Relaxed structures from a DFT study of As on Te's site at the coherent twin boundary on (111) in ZnTe (F-43m)

They can include metastable forms and reference structures, such as a clean host or a free molecule. Learned potentials proposed many of the starting structures, and made any amorphous part.

A guest at one site (AsTe119Zn120, charge -1), relaxed in r2SCAN:
240
Lattice="12.9704 -7.4884 0 0 14.9769 0 0 0 35.3345" pbc="T T T"
Zn 10.802 -3.765 0.002
Zn 4.308 0.016 0.002
Zn 2.168 3.723 0.002
Zn 10.83 3.749 0.002
Zn 8.662 7.505 0.002
Zn 2.14 11.238 0.002
Zn 0 0 0.234
Te 10.836 -3.77 2.639
Te 6.483 -3.743 2.632
As 0 0 2.631
Te 4.287 -0.011 2.639
Te 8.647 0 2.634
Te 2.134 3.718 2.639
Te 6.487 3.745 2.632
Te 10.817 3.781 2.639
Te 0 7.486 2.632
Te 4.323 7.488 2.634
Te 8.683 7.477 2.639
Te 2.153 11.269 2.639
Zn 1.961 -1.132 3.422
Zn 0 2.264 3.422
Zn 11.01 6.356 3.422
Zn 8.658 -4.998 3.483
Zn 10.81 -1.274 3.493
Zn 6.462 -1.236 3.493
Zn 4.313 2.49 3.483
Zn 8.669 2.51 3.493
Zn 2.16 6.214 3.493
Zn 6.509 6.252 3.493
Zn 0 9.997 3.483
Zn 4.302 9.999 3.493
Te 8.654 -4.997 6.147
Te 2.153 -1.243 6.117
Te 0 2.486 6.117
Te 4.316 2.492 6.147
Te 10.817 6.245 6.117
Te 0 9.993 6.147
Te 10.81 -1.251 6.151
Te 6.482 -1.248 6.151
Te 8.648 2.498 6.151
Te 2.16 6.238 6.151
Te 6.488 6.24 6.151
Te 4.322 9.987 6.151
Zn 10.828 -6.252 7.022
Zn 4.301 -2.483 7.014
Zn 8.646 -2.502 7.024
Zn 2.142 1.236 7.022
Zn 10.814 1.25 7.024
Zn 6.481 1.252 7.024
Zn 0 4.966 7.014
Zn 4.325 4.987 7.024
Zn 8.67 5.005 7.014
Zn 2.157 8.738 7.024
Zn 6.489 8.74 7.024
Zn 0 12.504 7.022
Te 10.809 -6.241 9.695
Te 4.32 -2.494 9.689
Te 8.646 -2.497 9.694
Te 2.161 1.248 9.695
Te 6.486 1.249 9.694
Te 10.809 1.247 9.694
Te 0 4.988 9.689
Te 4.325 4.992 9.694
Te 8.65 4.994 9.689
Te 2.161 8.736 9.694
Te 6.485 8.738 9.694
Te 0 12.481 9.695
Zn 8.649 -4.994 10.575
Zn 10.811 -1.251 10.573
Zn 2.16 -1.247 10.576
Zn 6.482 -1.249 10.573
Zn 0 2.494 10.576
Zn 4.321 2.495 10.575
Zn 8.648 2.499 10.573
Zn 2.16 6.238 10.573
Zn 6.488 6.24 10.573
Zn 10.81 6.241 10.576
Zn 0 9.987 10.575
Zn 4.322 9.987 10.573
Te 8.647 -4.992 13.231
Te 2.162 -1.248 13.232
Te 6.485 -1.248 13.229
Te 10.809 -1.249 13.229
Te 0 2.496 13.232
Te 4.324 2.496 13.231
Te 8.648 2.497 13.229
Te 2.162 6.24 13.229
Te 6.486 6.241 13.229
Te 10.809 6.241 13.232
Te 0 9.984 13.231
Te 4.323 9.985 13.229
Zn 6.485 -3.744 14.11
Zn 10.809 -3.744 14.111
Zn 0 0 14.112
Zn 4.323 0 14.111
Zn 8.647 0 14.108
Zn 2.162 3.744 14.111
Zn 6.486 3.745 14.11
Zn 10.809 3.745 14.111
Zn 0 7.488 14.11
Zn 4.324 7.489 14.108
Zn 8.648 7.489 14.111
Zn 2.162 11.233 14.111
Te 6.485 -3.744 16.764
Te 10.809 -3.744 16.765
Te 0.001 0 16.765
Te 4.324 0 16.765
Te 8.647 0 16.763
Te 2.163 3.745 16.765
Te 6.486 3.745 16.764
Te 10.809 3.744 16.765
Te 0.001 7.488 16.764
Te 4.324 7.489 16.763
Te 8.647 7.489 16.765
Te 2.162 11.233 16.765
Zn 10.809 -6.24 17.649
Zn 4.324 -2.496 17.649
Zn 8.647 -2.496 17.648
Zn 2.162 1.248 17.649
Zn 6.486 1.248 17.648
Zn 10.809 1.248 17.648
Zn 0.001 4.992 17.649
Zn 4.324 4.993 17.648
Zn 8.648 4.993 17.649
Zn 2.162 8.736 17.648
Zn 6.485 8.737 17.648
Zn 0.001 12.481 17.649
Te 10.809 -6.24 20.299
Te 4.324 -2.496 20.299
Te 8.648 -2.495 20.298
Te 2.163 1.249 20.299
Te 6.486 1.249 20.298
Te 10.809 1.248 20.298
Te 0.001 4.993 20.299
Te 4.324 4.993 20.298
Te 8.648 4.993 20.299
Te 2.163 8.737 20.298
Te 6.486 8.737 20.298
Te 0.001 12.481 20.299
Zn 8.647 -4.992 21.185
Zn 2.162 -1.248 21.186
Zn 6.486 -1.248 21.186
Zn 10.809 -1.248 21.186
Zn 0.001 2.497 21.186
Zn 4.324 2.497 21.185
Zn 8.648 2.497 21.186
Zn 2.162 6.241 21.186
Zn 6.486 6.241 21.186
Zn 10.809 6.241 21.186
Zn 0.001 9.985 21.185
Zn 4.324 9.985 21.186
Te 8.648 -4.992 23.831
Te 2.162 -1.247 23.832
Te 6.486 -1.248 23.832
Te 10.81 -1.248 23.832
Te 0.001 2.497 23.832
Te 4.324 2.497 23.831
Te 8.648 2.497 23.832
Te 2.162 6.241 23.832
Te 6.486 6.241 23.832
Te 10.809 6.241 23.832
Te 0.001 9.985 23.831
Te 4.324 9.985 23.832
Zn 6.486 -3.744 24.728
Zn 10.809 -3.744 24.728
Zn 0.001 0.001 24.728
Zn 4.324 0.001 24.728
Zn 8.648 0.001 24.727
Zn 2.162 3.745 24.728
Zn 6.485 3.745 24.728
Zn 10.809 3.745 24.728
Zn 0.001 7.489 24.728
Zn 4.324 7.489 24.727
Zn 8.648 7.489 24.728
Zn 2.162 11.233 24.728
Te 6.487 -3.744 27.38
Te 10.81 -3.744 27.38
Te 0.001 0.001 27.379
Te 4.323 0.001 27.38
Te 8.648 0.001 27.379
Te 2.162 3.744 27.38
Te 6.485 3.744 27.38
Te 10.81 3.746 27.38
Te 0.001 7.491 27.38
Te 4.324 7.489 27.379
Te 8.648 7.489 27.38
Te 2.162 11.234 27.38
Zn 8.649 -4.993 28.28
Zn 2.162 -1.247 28.28
Zn 6.485 -1.248 28.276
Zn 10.81 -1.248 28.276
Zn 0.001 2.496 28.28
Zn 4.323 2.496 28.28
Zn 8.648 2.497 28.276
Zn 2.162 6.241 28.276
Zn 6.487 6.241 28.276
Zn 10.81 6.241 28.28
Zn 0.001 9.987 28.28
Zn 4.324 9.986 28.276
Te 8.653 -4.995 30.918
Te 2.16 -1.246 30.916
Te 6.484 -1.248 30.913
Te 10.81 -1.249 30.913
Te 0 2.493 30.916
Te 4.318 2.493 30.918
Te 8.648 2.498 30.913
Te 2.161 6.24 30.913
Te 6.487 6.24 30.914
Te 10.812 6.242 30.916
Te 0 9.991 30.918
Te 4.324 9.986 30.913
Zn 10.814 -6.243 31.832
Zn 4.32 -2.494 31.81
Zn 8.647 -2.497 31.805
Zn 2.157 1.245 31.832
Zn 6.485 1.25 31.805
Zn 10.811 1.248 31.805
Zn 0 4.988 31.81
Zn 4.325 4.991 31.805
Zn 8.651 4.995 31.81
Zn 2.161 8.737 31.805
Zn 6.486 8.738 31.805
Zn 0 12.487 31.831
Te 4.315 -2.491 34.446
Te 8.648 -2.498 34.443
Te 6.483 1.249 34.443
Te 10.81 1.249 34.443
Te 0 4.982 34.446
Te 4.323 4.991 34.443
Te 8.656 4.998 34.446
Te 2.161 8.738 34.443
Te 6.487 8.737 34.443
Te 10.837 -6.257 34.461
Te 2.133 1.232 34.461
Te 0 12.514 34.461
Zn 6.477 -3.739 35.322
Zn 8.647 0 35.325
Zn 6.494 3.749 35.322
Zn 0 7.479 35.322
Zn 4.324 7.488 35.325

A guest at one site (AsTe119Zn120, charge -1), relaxed in r2SCAN:
240
Lattice="12.9704 -7.4884 0 0 14.9769 0 0 0 35.3345" pbc="T T T"
Te 6.485 -3.744 2.635
Te 10.809 -3.744 2.635
Te 0 0 2.635
Te 4.323 0 2.635
Te 8.647 0 2.636
Te 2.161 3.744 2.635
Te 6.485 3.744 2.635
Te 10.808 3.744 2.635
Te 0 7.489 2.635
Te 4.323 7.488 2.636
Te 8.647 7.488 2.635
Te 2.162 11.233 2.635
Zn 8.647 -4.992 3.525
Zn 2.162 -1.248 3.526
Zn 6.485 -1.248 3.526
Zn 10.809 -1.248 3.526
Zn 0 2.496 3.526
Zn 4.323 2.496 3.525
Zn 8.647 2.497 3.526
Zn 2.161 6.24 3.526
Zn 6.486 6.24 3.526
Zn 10.809 6.24 3.526
Zn 0 9.985 3.525
Zn 4.323 9.985 3.526
Te 8.648 -4.993 6.167
Te 2.162 -1.248 6.168
Te 6.485 -1.249 6.168
Te 10.81 -1.249 6.168
Te 0 2.496 6.168
Te 4.323 2.496 6.167
Te 8.647 2.497 6.168
Te 2.161 6.24 6.168
Te 6.486 6.24 6.168
Te 10.809 6.241 6.168
Te 0 9.986 6.167
Te 4.324 9.986 6.168
Zn 10.81 -6.241 7.069
Zn 4.322 -2.495 7.07
Zn 8.647 -2.496 7.065
Zn 2.162 1.248 7.069
Zn 6.485 1.248 7.065
Zn 10.809 1.248 7.065
Zn 0 4.99 7.07
Zn 4.324 4.992 7.065
Zn 8.649 4.993 7.07
Zn 2.162 8.737 7.065
Zn 6.486 8.737 7.065
Zn 0 12.482 7.069
Te 10.812 -6.242 9.716
Te 4.319 -2.493 9.718
Te 8.648 -2.497 9.714
Te 2.16 1.247 9.716
Te 6.485 1.248 9.714
Te 10.81 1.249 9.714
Te 0.001 4.986 9.718
Te 4.324 4.991 9.714
Te 8.653 4.995 9.718
Te 2.162 8.737 9.714
Te 6.487 8.737 9.714
Te 0.001 12.484 9.716
Zn 8.651 -4.995 10.615
Zn 2.157 -1.245 10.636
Zn 6.485 -1.249 10.61
Zn 10.811 -1.248 10.61
Zn 0.001 2.49 10.636
Zn 4.32 2.494 10.615
Zn 8.647 2.497 10.61
Zn 2.161 6.24 10.609
Zn 6.487 6.239 10.61
Zn 10.815 6.243 10.636
Zn 0.001 9.989 10.615
Zn 4.325 9.986 10.61
Te 8.657 -4.997 13.249
Te 6.484 -1.248 13.246
Te 10.811 -1.249 13.246
Te 4.315 2.491 13.249
Te 8.648 2.498 13.246
Te 2.162 6.239 13.246
Te 6.488 6.24 13.246
Te 0.001 9.995 13.249
Te 4.324 9.986 13.246
Te 2.134 -1.231 13.264
Te 0.001 2.463 13.264
Te 10.838 6.257 13.264
Zn 6.495 -3.749 14.125
Zn 10.831 -3.749 14.139
Zn 4.309 -0.016 14.139
Zn 8.648 0 14.127
Zn 2.141 3.739 14.139
Zn 6.478 3.739 14.125
Zn 10.803 3.766 14.139
Zn 0.001 7.498 14.125
Zn 4.325 7.489 14.127
Zn 8.663 7.472 14.139
Zn 2.169 11.254 14.139
Zn 0.001 0 14.371
Te 10.818 -3.781 16.776
Te 6.488 -3.745 16.769
As 0.001 0 16.768
Te 4.288 0.011 16.776
Te 8.648 0 16.771
Te 2.154 3.708 16.776
Te 6.484 3.743 16.769
Te 10.837 3.77 16.776
Te 0.001 7.491 16.769
Te 4.324 7.489 16.771
Te 8.683 7.5 16.776
Te 2.135 11.259 16.776
Zn 11.01 -6.357 17.559
Zn 4.313 -2.49 17.621
Zn 8.669 -2.511 17.631
Zn 1.961 1.132 17.559
Zn 6.462 1.236 17.631
Zn 10.811 1.274 17.631
Zn 0.001 4.98 17.621
Zn 4.302 4.978 17.631
Zn 8.658 4.999 17.621
Zn 6.509 8.725 17.631
Zn 2.16 8.763 17.631
Zn 0 12.713 17.559
Te 10.817 -6.245 20.254
Te 4.317 -2.492 20.285
Te 8.648 -2.499 20.288
Te 2.154 1.243 20.254
Te 6.483 1.248 20.288
Te 10.81 1.25 20.289
Te 0 4.984 20.285
Te 4.322 4.99 20.288
Te 8.654 4.996 20.285
Te 2.16 8.739 20.288
Te 6.488 8.737 20.288
Te 0 12.49 20.254
Zn 8.67 -5.006 21.147
Zn 4.301 2.483 21.146
Zn 0 10.011 21.147
Zn 6.481 -1.252 21.156
Zn 2.142 -1.237 21.153
Zn 10.814 -1.25 21.156
Zn 0 2.473 21.153
Zn 8.646 2.501 21.156
Zn 2.157 6.239 21.156
Zn 6.489 6.237 21.156
Zn 10.828 6.252 21.154
Zn 4.325 9.99 21.156
Te 8.649 -4.994 23.811
Te 2.161 -1.248 23.816
Te 6.484 -1.248 23.816
Te 10.809 -1.248 23.816
Te 0 2.495 23.816
Te 4.32 2.494 23.811
Te 8.647 2.497 23.816
Te 2.161 6.24 23.816
Te 6.485 6.24 23.816
Te 10.809 6.241 23.816
Te 0 9.988 23.811
Te 4.323 9.985 23.816
Zn 6.488 -3.746 24.695
Zn 10.81 -3.747 24.697
Zn 0 0 24.699
Zn 4.32 0 24.697
Zn 8.647 0 24.697
Zn 2.16 3.742 24.697
Zn 6.481 3.742 24.695
Zn 10.81 3.747 24.697
Zn 0 7.492 24.695
Zn 4.323 7.488 24.697
Zn 8.65 7.488 24.697
Zn 2.16 11.235 24.697
Te 6.486 -3.745 27.364
Te 10.808 -3.744 27.365
Te 0 0 27.367
Te 4.323 0 27.365
Te 8.647 0 27.365
Te 2.161 3.744 27.366
Te 6.484 3.744 27.364
Te 10.808 3.744 27.365
Te 0 7.49 27.364
Te 4.323 7.489 27.365
Te 8.646 7.488 27.366
Te 2.161 11.233 27.366
Zn 6.485 -1.248 28.249
Zn 10.809 -1.248 28.249
Zn 8.646 2.496 28.249
Zn 2.161 6.241 28.249
Zn 6.485 6.24 28.249
Zn 4.324 9.985 28.249
Zn 8.647 -4.992 28.25
Zn 2.161 -1.248 28.25
Zn 0 2.496 28.25
Zn 4.323 2.496 28.25
Zn 10.808 6.24 28.25
Zn 0 9.985 28.25
Te 8.646 -4.992 30.902
Te 2.161 -1.248 30.902
Te 6.485 -1.248 30.901
Te 10.808 -1.248 30.901
Te -0.001 2.496 30.902
Te 4.323 2.496 30.902
Te 8.646 2.496 30.901
Te 2.161 6.241 30.901
Te 6.484 6.24 30.901
Te 10.808 6.24 30.902
Te -0.001 9.985 30.902
Te 4.323 9.985 30.901
Zn 10.808 -6.24 31.786
Zn 4.323 -2.496 31.785
Zn 8.647 -2.496 31.785
Zn 2.161 1.248 31.786
Zn 6.485 1.248 31.785
Zn 10.808 1.248 31.785
Zn -0.001 4.993 31.785
Zn 4.323 4.992 31.785
Zn 8.646 4.992 31.785
Zn 2.161 8.737 31.785
Zn 6.485 8.736 31.785
Zn -0.001 12.481 31.786
Te 10.808 -6.24 34.436
Te 4.323 -2.496 34.436
Te 8.647 -2.496 34.436
Te 2.161 1.248 34.436
Te 6.485 1.248 34.436
Te 10.808 1.248 34.436
Te 0 4.993 34.436
Te 4.323 4.992 34.436
Te 8.646 4.992 34.436
Te 2.161 8.737 34.436
Te 6.485 8.736 34.436
Te 0 12.481 34.436
Zn 6.485 -3.744 35.323
Zn 10.808 -3.744 35.323
Zn 0 0 35.323
Zn 4.323 0 35.323
Zn 8.647 0 35.324
Zn 2.161 3.744 35.323
Zn 6.485 3.744 35.323
Zn 10.808 3.744 35.323
Zn 0 7.489 35.323
Zn 4.323 7.488 35.324
Zn 8.647 7.488 35.323
Zn 2.161 11.233 35.323
